Relaxed structures from a DFT study of HNMe2 adsorbed on bare monoclinic HfO2(001)

They can include metastable forms and reference structures, such as a clean host or a free molecule. Learned potentials proposed many of the starting structures, and made any amorphous part.

A slab (C2H7Hf32NO64), relaxed in r2SCAN+rVV10 with the first 24 atoms held:
106
Lattice="10.179 0 0 0 10.3684 0 0 0 31" pbc="T T F"
O 4.043 3.686 5
O 9.132 3.686 5
O 4.043 8.87 5
O 9.132 8.87 5
O 1.29 1.035 5.263
O 6.38 1.035 5.263
O 1.29 6.219 5.263
O 6.38 6.219 5.263
Hf 2.806 4.949 5.895
Hf 7.896 4.949 5.895
Hf 2.806 10.133 5.895
Hf 7.896 10.133 5.895
Hf 0.106 2.399 6.099
Hf 5.196 2.399 6.099
Hf 0.106 7.583 6.099
Hf 5.196 7.583 6.099
O 1.55 3.67 6.667
O 6.64 3.67 6.667
O 1.55 8.854 6.667
O 6.64 8.854 6.667
O 3.633 1.3 6.998
O 8.723 1.3 6.998
O 3.633 6.484 6.998
O 8.723 6.484 6.998
O 3.924 3.965 7.595
O 9.014 3.967 7.594
O 3.923 9.152 7.601
O 9.019 9.151 7.586
O 0.872 1.604 7.988
O 5.958 1.606 7.993
O 0.874 6.788 7.983
O 5.963 6.785 7.988
Hf 2.461 2.817 8.476
Hf 7.551 2.818 8.471
Hf 2.457 8.005 8.478
Hf 7.557 8.001 8.465
Hf 4.744 0.24 8.822
Hf 9.832 0.239 8.816
Hf 4.743 5.421 8.814
Hf 9.836 5.425 8.815
O 1.232 4.183 9.29
O 6.315 4.174 9.294
O 1.235 9.376 9.29
O 6.329 9.377 9.273
O 3.19 1.316 9.732
O 8.28 1.324 9.729
O 3.2 6.507 9.727
O 8.289 6.509 9.721
O 3.582 3.851 10.216
O 8.668 3.864 10.209
O 3.589 9.051 10.229
O 8.69 9.053 10.187
O 0.477 6.206 10.632
O 5.545 6.176 10.646
O 0.454 1.014 10.652
O 5.537 0.992 10.673
Hf 7.123 4.942 11.119
Hf 2.046 4.958 11.118
Hf 7.135 10.127 11.105
Hf 2.052 10.166 11.122
Hf 9.428 7.571 11.45
Hf 4.306 2.36 11.494
Hf 9.394 2.374 11.469
Hf 4.33 7.553 11.463
O 0.789 3.618 11.935
O 5.962 8.711 11.891
O 0.859 8.774 11.939
O 5.901 3.581 11.963
O 7.958 6.41 12.326
O 7.922 1.218 12.352
O 2.808 1.26 12.358
O 2.844 6.437 12.354
O 3.139 3.926 12.915
O 8.23 3.883 12.934
O 8.299 9.062 12.884
O 3.184 9.109 13.001
O 0.103 1.544 13.284
O 5.192 1.533 13.335
O 0.156 6.718 13.256
O 5.235 6.691 13.267
Hf 1.584 2.805 13.807
Hf 6.645 2.806 13.847
Hf 6.762 7.912 13.764
Hf 1.589 8 13.822
Hf 9.025 0.256 14.032
Hf 3.958 5.445 14.045
Hf 9.105 5.403 14.018
Hf 3.979 0.217 14.176
O 5.694 9.331 14.58
O 0.423 4.178 14.689
O 5.457 4.168 14.695
O 0.384 9.358 14.662
O 2.721 1.622 14.931
O 7.876 6.641 14.938
O 7.801 1.523 14.958
O 2.758 6.745 14.962
H 4.315 9.032 16.416
N 3.851 9.937 16.405
H 5.718 0.557 16.513
H 1.969 9.046 16.743
H 2.039 0.428 16.985
C 4.76 0.552 17.038
H 4.293 1.536 16.979
C 2.575 9.861 17.135
H 4.936 0.301 18.088
H 2.752 9.697 18.202

A slab (C2H7Hf32NO64), relaxed in r2SCAN+rVV10 with the first 24 atoms held:
106
Lattice="10.179 0 0 0 10.3684 0 0 0 31" pbc="T T F"
O 4.043 3.686 5
O 9.132 3.686 5
O 4.043 8.87 5
O 9.132 8.87 5
O 1.29 1.035 5.263
O 6.38 1.035 5.263
O 1.29 6.219 5.263
O 6.38 6.219 5.263
Hf 2.806 4.949 5.895
Hf 7.896 4.949 5.895
Hf 2.806 10.133 5.895
Hf 7.896 10.133 5.895
Hf 0.106 2.399 6.099
Hf 5.196 2.399 6.099
Hf 0.106 7.583 6.099
Hf 5.196 7.583 6.099
O 1.55 3.67 6.667
O 6.64 3.67 6.667
O 1.55 8.854 6.667
O 6.64 8.854 6.667
O 3.633 1.3 6.998
O 8.723 1.3 6.998
O 3.633 6.484 6.998
O 8.723 6.484 6.998
O 3.923 3.967 7.601
O 9.019 3.967 7.586
O 3.924 9.149 7.595
O 9.014 9.152 7.594
O 0.874 1.603 7.983
O 5.964 1.6 7.988
O 0.872 6.788 7.988
O 5.958 6.79 7.993
Hf 2.457 2.821 8.478
Hf 7.557 2.816 8.465
Hf 2.461 8.001 8.476
Hf 7.551 8.002 8.471
Hf 4.744 0.236 8.814
Hf 9.836 0.241 8.815
Hf 4.744 5.424 8.822
Hf 9.832 5.423 8.817
O 1.235 4.192 9.29
O 6.329 4.193 9.273
O 1.232 9.367 9.29
O 6.315 9.358 9.294
O 3.2 1.323 9.727
O 8.289 1.325 9.721
O 3.19 6.5 9.732
O 8.28 6.508 9.729
O 3.589 3.867 10.229
O 8.69 3.869 10.187
O 3.582 9.034 10.216
O 8.668 9.048 10.209
O 0.477 1.022 10.632
O 5.545 0.991 10.646
O 0.454 6.198 10.651
O 5.537 6.175 10.673
Hf 7.135 4.942 11.105
Hf 2.052 4.981 11.122
Hf 2.046 10.142 11.118
Hf 7.123 10.126 11.119
Hf 9.428 2.387 11.45
Hf 4.33 2.368 11.463
Hf 4.306 7.543 11.494
Hf 9.394 7.558 11.469
O 5.962 3.526 11.891
O 0.859 3.589 11.939
O 0.789 8.801 11.935
O 5.901 8.765 11.963
O 7.958 1.225 12.326
O 2.843 1.253 12.354
O 2.808 6.444 12.358
O 7.922 6.401 12.352
O 8.299 3.877 12.884
O 3.14 9.11 12.915
O 8.23 9.067 12.934
O 3.184 3.924 13.001
O 0.156 1.533 13.256
O 5.235 1.506 13.267
O 0.103 6.728 13.284
O 5.192 6.716 13.336
Hf 6.762 2.727 13.764
Hf 1.589 2.815 13.822
Hf 1.584 7.988 13.807
Hf 6.645 7.989 13.847
Hf 9.105 0.218 14.018
Hf 3.959 0.26 14.045
Hf 9.025 5.439 14.031
Hf 3.979 5.401 14.176
O 5.693 4.146 14.579
O 0.384 4.173 14.661
O 0.423 9.361 14.689
O 5.458 9.352 14.695
O 7.876 1.457 14.938
O 2.722 6.806 14.931
O 2.759 1.56 14.962
O 7.802 6.706 14.958
H 4.306 3.84 16.413
N 3.847 4.748 16.404
H 5.722 5.721 16.519
H 1.957 3.872 16.736
H 2.043 5.619 16.99
C 4.762 5.724 17.041
H 4.303 6.711 16.98
C 2.57 4.678 17.134
H 4.931 5.472 18.091
H 2.747 4.504 18.199

A slab (C2H7Hf32NO64), relaxed in r2SCAN+rVV10 with the first 24 atoms held:
106
Lattice="10.179 0 0 0 10.3684 0 0 0 31" pbc="T T F"
O 4.043 3.686 5
O 9.132 3.686 5
O 4.043 8.87 5
O 9.132 8.87 5
O 1.29 1.035 5.263
O 6.38 1.035 5.263
O 1.29 6.219 5.263
O 6.38 6.219 5.263
Hf 2.806 4.949 5.895
Hf 7.896 4.949 5.895
Hf 2.806 10.133 5.895
Hf 7.896 10.133 5.895
Hf 0.106 2.399 6.099
Hf 5.196 2.399 6.099
Hf 0.106 7.583 6.099
Hf 5.196 7.583 6.099
O 1.55 3.67 6.667
O 6.64 3.67 6.667
O 1.55 8.854 6.667
O 6.64 8.854 6.667
O 3.633 1.3 6.998
O 8.723 1.3 6.998
O 3.633 6.484 6.998
O 8.723 6.484 6.998
O 3.925 3.965 7.593
O 9.014 3.968 7.593
O 3.922 9.151 7.604
O 9.018 9.151 7.588
O 0.872 1.604 7.987
O 5.959 1.605 7.992
O 0.874 6.788 7.983
O 5.964 6.784 7.988
Hf 2.462 2.817 8.475
Hf 7.551 2.819 8.471
Hf 2.456 8.005 8.48
Hf 7.556 8 8.467
Hf 4.745 0.24 8.822
Hf 9.832 0.239 8.816
Hf 4.743 5.421 8.814
Hf 9.835 5.426 8.815
O 1.232 4.185 9.287
O 6.315 4.175 9.295
O 1.234 9.374 9.293
O 6.328 9.374 9.277
O 3.191 1.316 9.727
O 8.279 1.324 9.729
O 3.201 6.508 9.726
O 8.289 6.51 9.722
O 3.582 3.85 10.212
O 8.667 3.865 10.207
O 3.587 9.052 10.237
O 8.69 9.054 10.193
O 0.453 1.015 10.648
O 0.478 6.209 10.632
O 5.545 6.177 10.648
O 5.538 0.992 10.671
Hf 7.123 4.942 11.12
Hf 2.046 4.957 11.114
Hf 7.134 10.128 11.107
Hf 2.05 10.17 11.124
Hf 4.303 2.358 11.491
Hf 9.393 2.373 11.466
Hf 4.333 7.554 11.466
Hf 9.431 7.572 11.454
O 0.786 3.618 11.93
O 5.964 8.714 11.9
O 5.901 3.58 11.963
O 0.862 8.777 11.951
O 2.805 1.263 12.347
O 2.849 6.434 12.35
O 7.956 6.413 12.328
O 7.921 1.217 12.355
O 3.141 3.921 12.906
O 8.23 3.883 12.931
O 8.305 9.06 12.897
O 3.195 9.103 13.027
O 0.106 1.536 13.275
O 5.194 1.525 13.332
O 0.153 6.72 13.259
O 5.235 6.693 13.276
Hf 1.585 2.798 13.8
Hf 6.652 2.796 13.842
Hf 6.765 7.91 13.771
Hf 1.59 7.997 13.831
Hf 9.039 0.251 14.039
Hf 3.961 5.432 14.038
Hf 9.107 5.399 14.019
Hf 4.018 0.198 14.195
O 5.698 9.336 14.593
O 0.416 4.17 14.685
O 5.459 4.152 14.695
O 0.404 9.361 14.685
O 2.711 1.616 14.919
O 7.875 6.639 14.942
O 7.812 1.519 14.957
O 2.735 6.701 14.954
N 3.864 10.212 16.484
H 4.584 1.823 16.601
H 2.929 0.194 16.683
H 5.835 0.548 16.691
H 3.352 8.175 16.727
H 5.07 8.557 16.881
C 4.831 0.838 17.004
C 4.065 8.899 17.12
H 4.794 0.886 18.096
H 3.956 8.979 18.206
